Relaxed structures from a DFT study of these cases:
- the reaction Al* + DME(g) → Al(DME)* (DME = 1,2-dimethoxyethane) at a top Al atom (originally bonded to 3 O and 3 F) on fluorinated α-Al2O3(0001), with 15.3 F per nm²
- the reaction Al(DME)* + 3 F* → Al vacancy + AlF3(DME)(g) (DME = 1,2-dimethoxyethane) at a top Al atom (originally bonded to 3 O and 3 F) on fluorinated α-Al2O3(0001), with 15.3 F per nm²
- the reaction Al* + 3 F* → Al vacancy + AlF3(g) at a top Al atom (originally bonded to 3 O and 3 F) on fluorinated α-Al2O3(0001), with 15.3 F per nm²
- the reaction Al* + 3 F* + DME(g) → Al vacancy + AlF3(DME)(g) (DME = 1,2-dimethoxyethane) at a top Al atom (originally bonded to 3 O and 3 F) on fluorinated α-Al2O3(0001), with 15.3 F per nm²
- a top Al atom (originally bonded to 3 O and 3 F) carrying 1 DME (DME = 1,2-dimethoxyethane) on fluorinated α-Al2O3(0001), with 15.3 F per nm²

They can include metastable forms and reference structures, such as a clean host or a free molecule. Learned potentials proposed many of the starting structures, and made any amorphous part.

A slab (Al42C4F42H10O44), relaxed in r2SCAN+rVV10 with the first 28 atoms held:
142
Lattice="12.5758 0 0 -6.2879 10.891 0 0 0 25" pbc="T T F"
F 10.91 0.639 6
F 1.387 1.123 6.001
F 3.873 1.349 6.001
F 6.419 2.195 6.001
F 9.472 2.679 6
F -0.618 2.905 6
F 1.928 3.751 6
F 4.981 4.235 6
F 7.466 4.461 6
F -2.563 5.307 6
F 0.489 5.791 6
F 2.975 6.017 6
F 5.521 6.863 6
F -4.002 7.347 6
F -1.516 7.573 6
F 1.03 8.419 6.001
F 4.082 8.903 6
F 6.568 9.129 6
F -3.462 9.975 6
F -0.409 10.459 6
F 2.077 10.684 6
Al 5.391 1.038 6.824
Al 0.899 2.593 6.824
Al 8.984 4.149 6.824
Al 4.492 5.705 6.824
Al 0.001 7.261 6.824
Al -4.491 8.817 6.824
Al 3.594 10.373 6.824
Al 6.289 3.631 7.147
Al 1.799 5.185 7.147
Al -2.697 6.741 7.147
Al 0.9 9.856 7.147
Al 2.671 0.512 7.163
Al 10.798 2.057 7.162
Al 5.398 8.323 7.164
O 9.574 0.931 8.038
O 2.307 2.135 8.037
O 6.985 7.823 8.036
O 4.28 0.078 8.074
O 6.77 0.555 8.07
O -0.204 1.64 8.083
O 5.12 2.482 8.071
O 7.866 3.192 8.07
O 10.368 3.666 8.072
O 0.629 4.051 8.064
O 3.385 4.752 8.07
O 5.878 5.216 8.072
O 8.71 5.584 8.07
O -1.108 6.3 8.072
O 1.39 6.781 8.073
O 4.219 7.147 8.075
O -3.094 8.321 8.065
O -0.276 8.703 8.073
O 2.468 9.411 8.068
O 4.97 9.897 8.082
O -4.765 10.247 8.08
Al 8.082 1.556 8.86
Al 3.594 3.115 8.859
Al -0.893 4.661 8.864
Al 7.188 6.222 8.868
Al 2.702 7.788 8.866
Al -1.805 9.333 8.866
Al 6.288 10.888 9.123
Al 5.384 1.039 9.421
Al 0.907 2.577 9.4
Al 8.982 4.15 9.419
Al 4.499 5.708 9.423
Al 0.002 7.261 9.424
Al -4.51 8.812 9.401
Al 3.607 10.387 9.406
O 8.35 0.111 10.245
O 11.117 0.507 10.201
O 1.165 1.009 10.192
O 3.868 1.666 10.246
O 9.191 2.522 10.244
O -0.609 3.238 10.239
O 2.207 3.608 10.24
O -2.288 5.149 10.249
O 8.307 7.171 10.241
O 6.582 9.372 10.186
O -3.189 9.801 10.247
O 6.69 2.036 10.257
O 4.706 4.074 10.254
O 7.464 4.772 10.255
O 0.217 5.636 10.261
O 2.983 6.335 10.258
O 5.8 6.7 10.253
O -1.514 7.891 10.257
O 1.307 8.259 10.258
O 3.806 8.755 10.257
O -0.688 10.304 10.257
Al 2.605 0.504 11.07
Al 10.821 2.021 11.061
Al 5.447 8.372 11.095
Al 0.897 9.856 11.148
Al 6.286 3.628 11.162
Al 1.8 5.185 11.153
Al -2.699 6.742 11.154
Al 8.102 1.559 11.448
Al 3.582 3.093 11.443
Al -0.908 4.659 11.455
Al 7.18 6.23 11.46
Al 2.722 7.779 11.455
Al -1.809 9.347 11.457
F 7.103 0.404 12.344
F 9.628 1.249 12.322
F 2.527 1.941 12.305
F 5.084 2.799 12.332
F 7.595 3.002 12.334
F -1.91 3.485 12.309
F 0.601 4.362 12.341
F 3.088 4.538 12.339
F 6.171 5.064 12.331
F 8.69 5.925 12.329
F -1.398 6.114 12.33
F 1.709 6.621 12.335
F 4.236 7.54 12.329
F 6.706 7.698 12.326
F -2.813 8.184 12.332
F -0.298 9.06 12.335
F 2.201 9.23 12.335
F -2.346 10.802 12.311
F -0.423 1.583 12.37
F -4.787 10.503 12.436
F 5.314 9.742 12.456
Al -0.004 0.106 13.088
H 3.764 9.515 14.063
H 2.86 0.145 14.329
H 9.171 0.133 14.388
H 0.178 2.776 14.425
O 11.245 0.23 14.501
O 0.959 0.87 14.586
H 2.774 1.89 14.642
C 3.716 10.395 14.691
C 2.372 0.917 14.913
C 0.178 1.951 15.14
H 10.58 2.086 15.136
C 11.365 1.364 15.374
H 3.653 10.123 15.745
H 2.464 0.727 15.982
H 0.631 2.269 16.078
H 11.246 1.002 16.398

A slab (Al42C4F42H10O44), relaxed in r2SCAN+rVV10 with the first 28 atoms held:
142
Lattice="12.5758 0 0 -6.2879 10.891 0 0 0 25" pbc="T T F"
F 10.91 0.639 6
F 1.387 1.123 6.001
F 3.873 1.349 6.001
F 6.419 2.195 6.001
F 9.472 2.679 6
F -0.618 2.905 6
F 1.928 3.751 6
F 4.981 4.235 6
F 7.466 4.461 6
F -2.563 5.307 6
F 0.489 5.791 6
F 2.975 6.017 6
F 5.521 6.863 6
F -4.002 7.347 6
F -1.516 7.573 6
F 1.03 8.419 6.001
F 4.082 8.903 6
F 6.568 9.129 6
F -3.462 9.975 6
F -0.409 10.459 6
F 2.077 10.684 6
Al 5.391 1.038 6.824
Al 0.899 2.593 6.824
Al 8.984 4.149 6.824
Al 4.492 5.705 6.824
Al 0.001 7.261 6.824
Al -4.491 8.817 6.824
Al 3.594 10.373 6.824
Al 6.289 3.631 7.147
Al 1.799 5.185 7.146
Al -2.697 6.741 7.146
Al 0.9 9.856 7.147
Al 2.671 0.512 7.163
Al 10.798 2.057 7.163
Al 5.398 8.323 7.164
O 9.574 0.931 8.038
O 2.307 2.135 8.037
O 6.985 7.823 8.036
O 4.28 0.078 8.074
O 6.77 0.555 8.07
O -0.203 1.64 8.082
O 5.12 2.482 8.071
O 7.866 3.192 8.07
O 10.368 3.666 8.072
O 0.629 4.051 8.064
O 3.385 4.752 8.07
O 5.878 5.216 8.072
O 8.71 5.584 8.07
O -1.108 6.3 8.072
O 1.39 6.781 8.073
O 4.219 7.147 8.075
O -3.093 8.321 8.065
O -0.276 8.703 8.073
O 2.468 9.411 8.068
O 4.97 9.897 8.082
O -4.765 10.247 8.08
Al 8.082 1.556 8.86
Al 3.594 3.115 8.858
Al -0.893 4.66 8.864
Al 7.188 6.222 8.868
Al 2.702 7.789 8.866
Al -1.805 9.333 8.865
Al 6.288 10.888 9.122
Al 5.385 1.039 9.421
Al 0.907 2.577 9.4
Al 8.982 4.15 9.42
Al 4.499 5.708 9.423
Al 0.003 7.261 9.424
Al -4.51 8.812 9.4
Al 3.607 10.388 9.406
O 8.35 0.111 10.245
O 11.117 0.508 10.201
O 1.164 1.009 10.192
O 3.869 1.666 10.246
O 9.192 2.522 10.245
O -0.609 3.237 10.24
O 2.207 3.607 10.241
O 8.307 7.172 10.242
O 6.581 9.372 10.185
O -3.189 9.8 10.246
O 6.69 2.036 10.256
O 4.706 4.074 10.254
O 7.464 4.772 10.255
O -2.289 5.15 10.25
O 0.217 5.636 10.262
O 2.983 6.335 10.258
O 5.799 6.7 10.253
O -1.513 7.891 10.258
O 1.307 8.259 10.258
O 3.806 8.755 10.257
O -0.687 10.303 10.256
Al 2.606 0.504 11.067
Al 10.821 2.021 11.063
Al 5.447 8.373 11.094
Al 0.897 9.856 11.148
Al 6.286 3.628 11.161
Al 1.8 5.185 11.154
Al -2.699 6.743 11.155
Al 8.103 1.559 11.448
Al 3.582 3.092 11.443
Al -0.909 4.659 11.455
Al 7.179 6.231 11.46
Al 2.722 7.779 11.455
Al -1.808 9.347 11.456
F 7.102 0.404 12.344
F 9.628 1.247 12.321
F 2.528 1.939 12.305
F 5.084 2.798 12.331
F 7.595 3.002 12.334
F -1.909 3.483 12.309
F 0.6 4.362 12.341
F 3.087 4.536 12.341
F 6.17 5.065 12.33
F 8.689 5.926 12.33
F -1.399 6.115 12.331
F 1.709 6.621 12.335
F 4.236 7.542 12.33
F 6.705 7.699 12.326
F -2.813 8.186 12.333
F -0.298 9.059 12.335
F 2.201 9.23 12.334
F -2.343 10.802 12.31
F -0.424 1.579 12.376
F -4.783 10.499 12.43
F 5.315 9.744 12.45
Al 0.003 0.101 13.087
H 3.776 9.496 14.056
H 2.88 0.158 14.296
H 9.186 0.116 14.382
H 0.15 2.748 14.445
O 11.259 0.206 14.511
O 0.974 0.858 14.582
H 2.78 1.892 14.656
C 3.726 10.372 14.688
C 2.389 0.909 14.903
C 0.186 1.923 15.158
H 10.591 2.02 15.255
C 11.397 1.303 15.427
H 3.653 10.094 15.74
H 2.489 0.692 15.966
H 0.656 2.25 16.085
H 11.329 0.896 16.438

A molecule (AlC4F3H10O2), relaxed in r2SCAN+rVV10:
20
AlC4F3H10O2
Al -0.705 -1.464 0.144
F -1.323 -2.4 -1.104
F -1.948 -1.347 1.249
F 0.772 -2.102 0.598
O -0.277 -0.073 -1.191
C -0.848 -0.026 -2.514
C 0.432 1.13 -0.849
C 1.051 0.88 0.499
O -0.008 0.314 1.254
C 0.35 0.025 2.611
H -1.354 -0.973 -2.66
H -1.547 0.811 -2.571
H -0.042 0.104 -3.238
H -0.286 1.954 -0.813
H 1.187 1.33 -1.613
H 1.881 0.168 0.437
H 1.397 1.817 0.946
H 1.193 -0.669 2.633
H -0.526 -0.435 3.058
H 0.6 0.956 3.124

A molecule (AlC4F3H10O2), relaxed in r2SCAN+rVV10:
20
AlC4F3H10O2
Al -1.268 -1.617 -0.293
F -0.433 -2.705 0.625
F -2 -2.239 -1.647
F -2.221 -0.456 0.412
O 0.359 0.031 1.552
C -0.322 0.899 2.441
C 1.097 0.706 0.569
C 1.352 -0.296 -0.525
O 0.111 -0.666 -1.184
C -0.303 0.228 -2.24
H -1.037 1.525 1.898
H -0.864 0.267 3.14
H 0.385 1.533 2.989
H 2.058 1.075 0.959
H 0.54 1.573 0.184
H 2.033 0.081 -1.289
H 1.735 -1.223 -0.101
H 0.485 0.262 -2.991
H -1.208 -0.199 -2.661
H -0.5 1.222 -1.838
